Relaxed structures from a DFT study of randomly placed interstitial B atoms in Ir (Fm-3m); 12.0 per 100 lattice sites

They can include metastable forms, forms that only their symmetry keeps from distorting, and reference structures, such as a clean host or a free molecule. Many lattices were held, and may come from another functional. Learned potentials proposed many of the starting structures, and made any amorphous part.

A periodic cell (25 B and 208 Ir atoms), relaxed in PBEsol with the lattice free:
233
Lattice="3.9282 -9.7563 9.788 3.8987 -7.8711 -11.7995 13.7706 5.904 0.0414" pbc="T T T"
Ir 5.911 -7.851 -9.945
Ir 15.717 -1.977 -9.883
Ir 7.869 -5.985 -9.835
Ir 11.775 -5.933 -9.806
Ir 9.996 -3.976 -9.85
Ir 13.756 -3.958 -9.829
Ir 17.716 -3.953 -9.809
Ir 15.77 -0.095 -8.06
Ir 3.82 -7.929 -8.009
Ir 11.821 -3.96 -7.961
Ir 5.875 -10.001 -7.894
B 5.908 -7.907 -7.869
Ir 7.97 -7.834 -7.873
Ir 11.785 -7.839 -7.901
Ir 17.685 -5.973 -7.92
Ir 9.813 -5.876 -7.878
Ir 13.746 -5.928 -7.887
Ir 15.703 -4.015 -7.914
Ir 13.861 -2.038 -7.881
Ir 5.898 -5.811 -7.81
Ir 7.804 -3.922 -7.744
Ir 5.888 -11.852 -5.952
B 9.782 -9.831 -5.955
Ir 11.878 -9.806 -5.967
Ir 13.778 -7.852 -5.961
Ir 9.818 -7.737 -5.986
Ir 15.688 -5.946 -5.953
Ir 17.683 -4.148 -6.009
Ir 14.405 -0.034 -5.958
Ir 9.795 -11.899 -5.932
Ir 7.706 -9.857 -5.911
B 3.968 -8 -5.891
Ir 17.662 -7.844 -5.946
Ir 11.825 -6.032 -5.942
Ir 3.846 -5.884 -5.877
Ir 7.826 -5.879 -5.863
B 11.756 -3.991 -5.883
Ir 13.85 -3.986 -5.94
Ir 9.629 -3.948 -5.885
Ir 15.703 -2.161 -5.936
Ir 11.582 -1.92 -5.893
Ir 6 -7.821 -5.763
Ir 6.003 -3.927 -5.807
Ir 7.736 -1.965 -5.85
B 3.996 -3.779 -5.67
Ir 1.95 -3.764 -5.63
B 12.478 -0.047 -5.645
Ir 13.773 -9.82 -4.172
Ir 13.528 1.622 -4.151
Ir 13.725 -1.897 -4.148
Ir 9.799 -13.682 -3.951
Ir 7.788 -11.777 -3.957
Ir 15.696 -11.76 -3.981
Ir 11.762 -11.745 -3.966
Ir 17.686 -9.749 -3.978
Ir 11.943 -7.859 -3.975
Ir 15.722 -7.814 -4.008
Ir 17.68 -5.995 -3.967
Ir 13.772 -5.922 -3.986
Ir 9.657 -2.032 -3.999
Ir 9.748 -9.915 -3.866
Ir 5.974 -9.817 -3.91
B 9.864 -7.834 -3.88
Ir 19.647 -7.817 -3.929
Ir 9.777 -5.779 -3.936
Ir 7.773 -3.939 -3.87
Ir 15.562 -3.918 -3.916
B 17.648 -3.895 -3.9
Ir 5.868 -1.923 -3.879
Ir 7.702 0.021 -3.881
Ir 7.757 -7.819 -3.839
Ir 3.948 -7.682 -3.799
Ir 5.907 -5.845 -3.829
Ir 11.782 -3.973 -3.826
Ir 11.526 -0.13 -3.84
Ir 15.808 0.115 -3.744
Ir 3.996 -3.874 -3.64
Ir 7.827 -13.7 -2.164
Ir 15.788 -9.788 -2.164
Ir 11.748 -13.678 -2.123
B 13.662 -9.763 -2.144
Ir 17.653 -7.807 -2.063
B 13.922 -2.154 -2.08
B 13.839 2.087 -2.135
Ir 7.896 -17.533 -1.959
Ir 9.841 -15.634 -2.025
Ir 15.688 -13.69 -2.028
Ir 13.733 -11.848 -2.02
Ir 5.844 -11.745 -2.004
Ir 9.756 -11.743 -1.995
Ir 17.672 -11.742 -2.026
Ir 11.581 -9.795 -1.975
Ir 19.64 -9.738 -1.979
Ir 13.741 -7.686 -2.001
Ir 11.738 -5.93 -1.981
Ir 15.751 -5.864 -2.024
Ir 13.731 -4.17 -1.987
Ir 9.791 -4.028 -2.025
Ir 11.673 1.8 -2.04
Ir 7.789 -9.808 -1.945
Ir 5.896 -7.788 -1.9
Ir 7.794 -5.859 -1.915
Ir 2.131 -3.858 -1.852
Ir 5.908 -3.906 -1.88
Ir 11.819 -1.974 -1.946
Ir 4.004 -1.893 -1.854
Ir 7.649 -1.932 -1.918
B 9.699 -1.946 -1.942
Ir 15.916 -1.861 -1.879
Ir 5.861 0.047 -1.905
Ir 13.77 -0.022 -1.941
Ir 9.624 0.102 -1.893
Ir 9.736 -7.833 -1.815
Ir 3.968 -5.803 -1.849
Ir 17.693 -3.848 -1.816
Ir 14.01 4.118 -1.766
Ir 7.891 -15.735 -0.092
B 7.673 -13.655 -0.127
B 15.632 -9.78 -0.095
Ir 17.744 -9.826 -0.108
Ir 19.405 -7.774 -0.088
Ir 15.682 -7.71 -0.1
Ir 17.646 -5.811 -0.073
Ir 15.674 -3.843 -0.05
Ir 9.787 -13.675 -0.022
B 11.893 -13.667 -0.048
Ir 15.757 -11.853 -0.05
Ir 7.814 -11.589 -0.001
Ir 11.66 -11.616 -0.002
Ir 9.749 -9.751 0.032
Ir 5.889 -9.749 -0.022
Ir 13.518 -9.736 -0.032
Ir 3.962 -7.759 0.025
Ir 7.792 -7.808 0.026
Ir 11.68 -7.775 -0.003
Ir 9.745 -5.986 0.031
Ir 13.647 -5.877 -0.019
Ir 5.899 -5.85 0.048
Ir 11.897 -3.906 0.014
Ir 3.977 0.032 0.045
Ir 5.895 1.97 0.013
Ir 9.659 1.952 0.047
Ir 3.976 -3.882 0.093
Ir 7.729 -3.894 0.055
B 9.822 -3.921 0.078
Ir 2.078 -1.914 0.083
Ir 5.894 -1.914 0.076
Ir 13.792 -1.914 0.08
Ir 9.792 -1.836 0.148
Ir 11.799 -0.124 0.071
Ir 7.792 0.027 0.084
Ir 15.79 0.06 0.094
B 11.779 1.918 0.055
Ir 13.917 1.999 0.088
Ir 11.851 4.003 0.155
Ir 15.633 -5.813 1.659
Ir 17.657 -3.844 1.784
Ir 13.706 -11.863 1.898
Ir 5.877 -11.563 1.94
Ir 13.617 -7.698 1.885
Ir 17.508 -7.745 1.935
Ir 13.702 -3.84 1.912
Ir 15.73 -1.875 1.932
Ir 7.931 -13.65 1.984
Ir 9.788 -11.633 1.997
Ir 15.986 -9.856 1.99
Ir 7.839 -9.703 1.957
Ir 11.658 -9.747 2
Ir 5.896 -7.779 1.953
Ir 9.773 -7.794 1.985
Ir 7.825 -5.862 2
Ir 3.95 -5.848 1.958
Ir 11.688 -5.841 1.954
Ir 2.008 -3.915 1.963
Ir 5.899 -3.908 1.991
Ir 3.949 -1.952 1.986
Ir 7.856 -1.921 2.01
Ir 11.803 -1.917 2.01
Ir 5.908 0.03 1.981
Ir 9.818 0.023 2.026
Ir 13.799 0.016 1.975
B 13.868 -9.783 2.059
B 19.569 -7.76 2.096
Ir 9.798 -3.885 2.138
Ir 11.806 1.941 2.111
B 15.653 -5.907 3.654
Ir 15.428 -7.987 3.808
Ir 13.556 -5.809 3.776
Ir 15.629 -3.78 3.78
Ir 5.909 -1.956 3.789
Ir 6.059 -9.653 3.944
Ir 9.81 -9.712 3.939
Ir 7.873 -7.751 3.938
Ir 11.682 -7.78 3.917
Ir 3.958 -7.629 3.912
Ir 17.723 -5.853 3.871
Ir 5.918 -5.839 3.916
Ir 9.784 -5.846 3.912
Ir 3.939 -3.93 3.902
Ir 7.84 -3.908 3.922
Ir 11.761 -3.825 3.917
B 17.763 -3.766 3.859
Ir 9.838 -1.918 3.923
Ir 13.734 -1.887 3.898
Ir 11.808 0.01 3.925
Ir 15.727 0.034 3.918
Ir 7.891 -11.488 3.953
Ir 13.527 -9.818 4.082
Ir 15.711 -6.022 5.787
Ir 7.915 -9.636 5.922
Ir 13.564 -7.934 5.897
Ir 9.794 -7.777 5.906
Ir 5.971 -7.722 5.916
Ir 3.958 -5.843 5.897
Ir 7.874 -5.823 5.889
Ir 11.55 -5.831 5.874
B 13.572 -5.849 5.863
Ir 9.796 -3.887 5.851
Ir 13.674 -3.762 5.877
B 15.785 -3.819 5.883
Ir 11.822 -1.897 5.851
Ir 15.763 -1.743 5.904
Ir 6.153 -11.598 6.014
Ir 4.128 -9.685 5.961
B 17.921 -6.127 5.963
Ir 9.805 -5.81 7.848
Ir 6.037 -9.642 7.907
Ir 4.008 -7.767 7.852
Ir 11.683 -7.777 7.874
Ir 7.899 -7.749 7.853
Ir 13.678 -5.839 7.936
B 15.815 -5.827 7.9
Ir 15.795 -3.722 7.966

A periodic cell (25 B and 208 Ir atoms), relaxed in PBEsol with the lattice free:
233
Lattice="3.9511 -7.8836 -11.7936 -11.7792 3.9172 -7.8215 7.8466 11.7523 -3.9011" pbc="T T T"
Ir -1.891 3.876 -21.552
Ir 0.049 5.817 -21.579
Ir 1.994 5.801 -19.654
Ir 0.06 7.711 -19.691
Ir -5.888 -2.073 -19.649
Ir -4.105 -0.087 -19.612
Ir -1.887 2.05 -19.589
Ir -3.882 3.816 -19.627
Ir 0.083 3.887 -19.626
Ir -1.852 5.775 -19.64
Ir -3.894 1.905 -17.753
Ir -3.848 5.694 -17.756
B -2.113 9.756 -17.76
Ir -5.87 -4.008 -17.728
Ir -3.962 -2.082 -17.734
Ir -7.797 -2.049 -17.693
Ir -5.894 -0.1 -17.653
Ir 3.949 1.919 -17.711
Ir 0.084 1.966 -17.701
Ir 5.89 3.707 -17.705
Ir -1.831 3.878 -17.688
Ir 2.023 3.86 -17.701
Ir 0.116 5.783 -17.697
Ir 3.833 5.787 -17.677
Ir 2.014 7.646 -17.669
Ir -1.79 7.659 -17.678
Ir 0.036 9.598 -17.68
Ir -1.963 -0.073 -17.603
B 5.89 5.748 -17.645
Ir -5.885 -2.077 -15.859
Ir -4.021 -4.016 -15.775
Ir 0.128 -4.032 -15.752
Ir 1.969 -2.128 -15.79
Ir -1.923 -1.947 -15.782
Ir -3.93 -0.245 -15.788
Ir -7.832 -0.054 -15.782
Ir -0.058 -0.047 -15.789
Ir -1.802 1.948 -15.788
Ir -1.753 5.803 -15.774
B -1.949 -4.011 -15.686
B 2.018 -0.017 -15.708
Ir 4.069 -0.047 -15.7
B -3.904 1.789 -15.681
B 7.856 1.8 -15.698
Ir -6.002 1.946 -15.672
Ir 5.771 1.919 -15.689
Ir 2.072 2.07 -15.747
Ir -3.882 3.881 -15.698
Ir 0.108 3.883 -15.747
Ir 3.962 3.889 -15.688
Ir 7.902 3.87 -15.706
Ir 2.022 5.825 -15.708
B -3.849 5.978 -15.66
B 7.916 5.982 -15.729
Ir 0.114 7.76 -15.69
Ir -1.874 9.804 -15.675
Ir 3.925 7.816 -15.635
Ir 5.798 5.863 -15.542
Ir -3.909 8.016 -15.523
Ir 2.001 9.778 -15.545
Ir 0.118 1.941 -13.974
Ir 0.124 -5.999 -13.902
Ir 2.026 -4.142 -13.768
B -5.75 -2.001 -13.752
Ir -0.166 -1.942 -13.77
Ir -1.779 0.065 -13.758
Ir 9.924 3.828 -13.76
Ir 2.036 3.907 -13.768
Ir 5.869 3.871 -13.822
Ir -3.732 -2.1 -13.722
B 1.851 -2.083 -13.664
Ir 3.961 -2.052 -13.699
B -7.991 -0.036 -13.685
B -3.79 -0.022 -13.662
Ir 5.898 0.04 -13.693
Ir -5.902 0.112 -13.653
Ir 3.953 1.932 -13.694
Ir -7.922 2.063 -13.681
Ir -1.887 3.663 -13.717
Ir -5.955 3.793 -13.652
B -1.788 5.67 -13.657
B -6.033 5.866 -13.694
Ir 0.242 5.862 -13.746
Ir 3.88 5.899 -13.7
Ir -1.839 7.792 -13.706
Ir 1.995 7.835 -13.705
Ir -5.888 7.947 -13.653
Ir 5.737 7.882 -13.687
Ir 0.144 9.773 -13.679
Ir -1.99 11.935 -13.672
Ir -1.914 -3.924 -13.582
B 6.082 -2.047 -13.565
Ir 2.018 0.026 -13.611
Ir 7.926 1.858 -13.622
Ir -3.953 2.053 -13.57
Ir 7.88 5.768 -13.648
Ir -4.02 9.918 -13.632
B -1.946 9.893 -13.588
Ir -3.914 5.856 -13.548
B -0.023 1.97 -11.947
Ir 8.017 3.831 -11.859
Ir 9.888 5.804 -11.947
Ir -3.887 7.89 -11.865
Ir 2.149 -5.959 -11.803
Ir 3.964 -4.012 -11.773
Ir 0.069 -3.732 -11.832
Ir 5.918 1.808 -11.751
Ir 2.081 1.963 -11.763
Ir 3.806 3.931 -11.772
B 5.897 3.924 -11.764
Ir 0.037 4.044 -11.763
Ir 1.97 5.898 -11.758
Ir 5.826 6.032 -11.76
Ir -1.985 -1.922 -11.698
Ir 0.005 -0.105 -11.746
Ir 3.943 0.011 -11.708
Ir -9.867 1.992 -11.708
Ir -2.095 1.956 -11.664
Ir -7.904 3.87 -11.698
Ir -3.942 3.893 -11.657
Ir 0.06 7.833 -11.723
Ir 3.89 7.881 -11.747
Ir -5.837 9.827 -11.719
Ir 1.965 9.79 -11.739
Ir -3.926 11.802 -11.701
Ir 0.008 11.762 -11.728
Ir -1.97 13.715 -11.732
Ir -3.911 15.642 -11.747
Ir 2.048 -1.952 -11.602
Ir 5.862 -2.002 -11.556
Ir -7.849 0.046 -11.592
Ir -3.943 0.01 -11.575
Ir -5.922 1.991 -11.64
Ir -5.945 5.785 -11.618
Ir -1.952 5.875 -11.599
Ir 7.773 7.912 -11.624
Ir -1.918 9.831 -11.568
Ir 3.891 5.938 -9.927
Ir -5.957 7.773 -9.913
Ir 2.114 -3.957 -9.827
B 0.007 -3.88 -9.763
Ir 3.928 -1.984 -9.762
Ir -3.941 -1.948 -9.773
Ir -0.008 -1.807 -9.76
Ir -5.897 0.012 -9.75
Ir -2.007 -0.019 -9.754
Ir 2.002 -0.024 -9.781
Ir 5.868 -0.041 -9.806
Ir -0.005 1.942 -9.823
Ir 3.898 1.927 -9.795
Ir -7.859 1.967 -9.754
Ir -9.824 3.896 -9.782
Ir -5.942 3.879 -9.762
Ir -2 3.928 -9.777
Ir 1.969 3.918 -9.825
B 7.877 3.877 -9.772
Ir -3.948 5.73 -9.762
Ir -7.902 5.825 -9.795
Ir -0.017 5.872 -9.826
Ir 7.638 5.998 -9.771
B -3.841 7.823 -9.825
Ir -1.773 7.853 -9.77
Ir 1.948 7.879 -9.817
Ir 5.809 7.932 -9.784
Ir 9.611 7.958 -9.752
Ir -7.628 9.774 -9.751
Ir 0.039 9.815 -9.791
Ir 3.889 9.807 -9.813
Ir -3.899 9.932 -9.775
Ir 1.95 11.7 -9.839
Ir -1.947 11.775 -9.775
Ir -0.037 13.67 -9.823
Ir -3.967 1.955 -9.742
Ir 5.761 3.946 -9.686
Ir 5.814 1.908 -7.953
Ir 1.861 5.892 -8.007
Ir 1.94 13.552 -7.971
Ir 3.899 -0.041 -7.85
Ir 2.027 1.91 -7.861
Ir -7.882 3.879 -7.851
Ir -0.046 4.026 -7.881
B 3.935 5.856 -7.86
B -5.989 7.843 -7.855
Ir 3.923 7.962 -7.855
Ir 1.957 9.787 -7.882
Ir -0.022 11.718 -7.875
Ir 3.932 11.703 -7.885
Ir -2.021 -1.923 -7.808
Ir 1.948 -1.946 -7.838
Ir -0.024 -0.109 -7.799
Ir -3.952 -0.02 -7.827
Ir -5.906 1.934 -7.831
Ir -2.124 1.941 -7.828
Ir 3.863 3.769 -7.795
Ir -3.944 3.89 -7.824
Ir -5.926 5.734 -7.839
Ir -1.98 5.853 -7.842
Ir 5.971 5.975 -7.761
Ir 0.014 7.864 -7.835
Ir 7.79 7.936 -7.791
Ir -1.93 9.82 -7.825
Ir 5.884 9.818 -7.819
B -0.05 1.962 -7.733
Ir -3.857 7.845 -7.749
Ir -5.916 3.879 -5.999
B 1.918 5.895 -5.959
Ir -1.936 7.85 -5.999
Ir 3.96 9.809 -5.993
Ir -2.002 -0.016 -5.869
Ir -3.931 1.907 -5.909
Ir 3.712 1.894 -5.851
Ir -1.999 3.872 -5.907
Ir -3.916 5.829 -5.918
Ir -0.141 5.833 -5.899
Ir 1.963 7.972 -5.898
Ir 7.827 9.816 -5.862
Ir 5.931 11.736 -5.906
Ir -0.073 -1.89 -5.843
Ir 1.916 -0.047 -5.839
Ir 1.905 3.792 -5.841
Ir 4.009 5.869 -5.752
Ir 5.905 7.895 -5.843
Ir -0.024 1.918 -5.706
Ir -1.972 1.899 -3.967
Ir -0.014 -0.021 -3.904
Ir 1.942 1.909 -3.89
Ir 3.909 3.847 -3.912
Ir -0.038 3.851 -3.917
Ir 1.939 5.81 -3.865
Ir 3.957 7.677 -3.856
Ir 6.012 9.801 -3.907
Ir 0.012 1.905 -1.976
Ir 1.932 3.748 -1.97

A periodic cell (25 B and 208 Ir atoms), relaxed in PBEsol with the lattice free:
233
Lattice="-0.0362 11.7784 -7.8338 -0.0129 -7.8702 -11.7775 -15.6866 0.0256 -0.0342" pbc="T T T"
Ir -7.849 3.869 -19.582
Ir -11.756 3.899 -19.489
Ir -3.976 1.79 -17.686
Ir -0.083 1.907 -17.702
Ir -7.881 1.962 -17.667
Ir -13.774 3.696 -17.709
Ir -1.881 3.831 -17.698
B -3.969 3.857 -17.696
Ir -11.728 2.073 -17.631
Ir -9.772 3.889 -17.621
Ir -6.059 3.911 -17.648
B -5.909 0.027 -15.754
Ir -15.661 3.869 -15.757
Ir -1.899 5.709 -15.79
B -13.838 0.016 -15.667
Ir -7.989 0.045 -15.704
Ir -3.832 -0.026 -15.726
Ir -0.227 -0.04 -15.746
Ir -2.01 1.93 -15.733
Ir -13.699 2.086 -15.679
Ir -5.978 2.093 -15.659
Ir -7.892 3.942 -15.662
Ir -6.083 5.91 -15.662
B -4.02 5.907 -15.691
Ir -11.672 0.133 -15.585
Ir -9.774 2.032 -15.645
Ir -3.997 3.812 -15.603
Ir -11.711 3.922 -15.634
Ir -13.687 5.873 -15.609
Ir -9.789 5.874 -15.634
Ir -15.716 1.954 -13.954
Ir -0.104 -2.009 -13.877
Ir -5.894 -4.066 -13.761
Ir -2.029 -3.978 -13.772
Ir -13.834 -3.927 -13.793
Ir -9.843 -3.788 -13.767
B -5.889 -1.971 -13.766
Ir -3.837 -1.992 -13.795
Ir -7.965 -1.946 -13.842
Ir -2.041 -0.025 -13.784
Ir -1.999 3.794 -13.785
Ir -13.694 3.927 -13.761
Ir -15.53 5.894 -13.774
Ir -9.79 0.097 -13.698
Ir -11.72 2.046 -13.69
Ir -7.902 2.032 -13.692
Ir -4.002 1.969 -13.724
Ir -5.964 3.939 -13.679
Ir -9.806 3.96 -13.709
Ir -11.733 5.872 -13.737
Ir -7.871 5.901 -13.694
B -1.934 5.876 -13.687
Ir -9.778 7.826 -13.732
Ir -13.705 7.85 -13.708
Ir -11.789 -1.911 -13.64
Ir -13.693 0.065 -13.609
Ir -5.936 0.132 -13.644
Ir -4.072 5.923 -13.603
Ir -13.765 -5.913 -11.933
Ir -11.814 -3.917 -11.914
Ir -13.692 -1.93 -11.868
Ir -2.079 1.937 -11.947
B -15.614 2.044 -11.904
Ir -15.717 4.08 -11.893
Ir -15.705 7.856 -11.928
Ir -5.912 -5.917 -11.785
Ir -2.015 -5.947 -11.835
Ir -0.068 -4.182 -11.85
Ir -7.836 -4.066 -11.772
Ir -3.979 -3.96 -11.815
B -0.109 -2.167 -11.801
Ir -2.177 -2 -11.825
Ir -9.937 -1.915 -11.773
Ir -0.059 -0.055 -11.837
Ir -3.982 0.02 -11.799
Ir -11.695 0.095 -11.771
Ir -13.535 2.031 -11.788
Ir -9.805 2.022 -11.76
Ir -5.936 2.013 -11.758
Ir -4.023 3.937 -11.793
Ir -11.733 3.984 -11.777
Ir -7.881 3.963 -11.762
Ir -13.685 5.884 -11.829
Ir -9.788 5.891 -11.771
Ir -11.748 7.688 -11.788
Ir -7.85 7.829 -11.759
B -7.892 -1.958 -11.731
Ir -5.819 -1.96 -11.683
Ir -7.882 0.166 -11.74
Ir -5.956 5.91 -11.745
Ir -2.075 5.955 -11.654
Ir -4.021 7.898 -11.727
Ir -9.762 -5.927 -11.637
Ir -2.01 -3.97 -10.002
Ir -0.108 -5.98 -9.885
Ir -3.975 -5.822 -9.948
Ir -13.866 -3.951 -9.852
Ir -2.053 -0.128 -9.913
B -2.04 1.958 -9.913
Ir -2.129 4.071 -9.851
B -13.717 -6.068 -9.85
Ir -11.626 -6.009 -9.765
Ir -7.837 -5.896 -9.791
B -11.74 -3.916 -9.823
Ir -9.658 -3.929 -9.784
Ir -5.923 -3.928 -9.811
Ir -3.997 -1.969 -9.829
B -13.728 -1.845 -9.768
Ir -11.636 -1.822 -9.78
Ir -5.916 0.034 -9.812
Ir -9.789 0.081 -9.79
Ir -13.614 0.177 -9.815
Ir -15.612 1.825 -9.765
Ir -11.704 2.012 -9.809
Ir -7.88 2.012 -9.814
Ir -4.105 2.004 -9.849
B -15.684 3.863 -9.801
Ir -13.585 3.947 -9.828
Ir -9.808 3.961 -9.835
Ir -5.941 3.989 -9.833
Ir -15.714 5.933 -9.84
Ir -11.756 5.876 -9.827
Ir -7.869 5.91 -9.829
Ir -4.037 5.932 -9.816
Ir -13.648 7.811 -9.839
Ir -9.783 7.823 -9.797
Ir -5.93 7.855 -9.8
Ir -2.157 7.867 -9.786
B -0.054 7.987 -9.834
Ir -7.83 9.755 -9.779
Ir -3.99 9.796 -9.775
Ir -0.102 9.995 -9.799
Ir -0.124 -1.995 -9.718
Ir -7.855 -1.934 -9.664
Ir -11.779 9.724 -9.713
Ir -5.946 1.998 -7.996
Ir -11.763 7.817 -7.978
B -1.929 -3.995 -7.932
Ir -5.926 -1.928 -7.854
Ir -7.85 0.032 -7.871
Ir -4.071 0.009 -7.864
Ir -13.673 1.971 -7.87
Ir -9.813 2.022 -7.902
Ir -11.756 3.93 -7.911
Ir -7.892 3.969 -7.918
Ir -4.035 4.027 -7.9
Ir -13.736 5.877 -7.878
Ir -9.795 5.889 -7.9
Ir -5.955 5.899 -7.895
Ir -7.883 7.847 -7.876
Ir -3.979 7.846 -7.853
Ir -13.815 9.82 -7.911
Ir -5.939 9.797 -7.851
Ir -2.03 9.784 -7.851
Ir -0.074 11.741 -7.858
Ir -15.559 -3.929 -7.812
Ir -7.839 -3.911 -7.828
Ir -4.046 -3.785 -7.838
Ir -9.763 -1.951 -7.831
Ir -2.03 -1.917 -7.801
Ir -15.564 -0.001 -7.831
Ir -11.749 0.064 -7.839
B -1.966 0.197 -7.833
Ir -2.056 2.248 -7.842
Ir -2.057 5.905 -7.839
Ir -0.08 7.825 -7.759
Ir -9.767 9.776 -7.822
Ir -11.704 -3.935 -7.725
Ir -13.713 -1.961 -7.696
Ir -15.676 3.983 -7.744
Ir -9.796 0.035 -6.073
Ir -5.942 7.836 -6.055
Ir -11.724 -1.939 -6.026
Ir -11.794 2.025 -5.976
Ir -8.017 2.008 -5.953
Ir -13.743 3.937 -5.972
Ir -9.813 3.961 -5.986
Ir -5.918 4.016 -5.971
Ir -11.778 5.792 -6.032
Ir -7.881 5.863 -5.964
Ir -13.853 7.869 -5.999
Ir -7.843 -1.982 -5.915
Ir -15.681 -1.937 -5.864
Ir -5.902 -0.152 -5.872
Ir -13.743 0.017 -5.92
B -6.004 1.924 -5.916
Ir -15.494 1.976 -5.934
Ir -3.932 1.969 -5.855
Ir -2.016 4.089 -5.873
Ir -3.967 5.882 -5.931
Ir -0.061 5.869 -5.912
Ir -2.023 7.822 -5.936
B -11.75 7.884 -5.914
Ir -9.678 7.867 -5.916
Ir -5.923 -3.887 -5.849
Ir -2.003 -3.799 -5.8
Ir -3.999 -1.964 -5.814
B -1.819 2.004 -5.75
Ir -1.988 -0.102 -5.745
Ir -5.902 5.797 -4.074
B -11.803 -2.021 -3.968
B -9.761 0.019 -4.003
Ir -11.874 0.117 -4.049
Ir -13.8 2.016 -3.978
Ir -9.835 2.116 -4.044
Ir -11.84 3.842 -4.016
Ir -7.866 3.927 -3.979
Ir -13.872 5.789 -3.984
Ir -9.701 5.894 -4.002
Ir -9.686 -2.087 -3.941
Ir -5.902 -1.99 -3.893
Ir -2.005 -1.972 -3.866
Ir -13.877 -1.941 -3.949
Ir -3.955 -0.063 -3.865
Ir -7.708 -0.034 -3.924
Ir -0.023 0.011 -3.936
Ir -3.926 3.924 -3.933
Ir -0.079 3.883 -3.937
B -11.773 5.895 -3.933
Ir -2.012 5.858 -3.946
Ir -5.868 1.937 -3.835
Ir -2.013 1.93 -3.739
Ir -13.891 0.037 -2.007
Ir -2.017 -0.028 -1.955
Ir -7.721 1.935 -1.964
Ir -0.043 1.938 -2.009
Ir -11.892 2.104 -2.019
Ir -9.685 -0.106 -1.87
B -11.817 0.031 -1.932
Ir -5.898 -0.049 -1.946
Ir -3.954 1.949 -1.947
B -9.791 2.021 -1.926
Ir -3.949 -0.026 -0.149
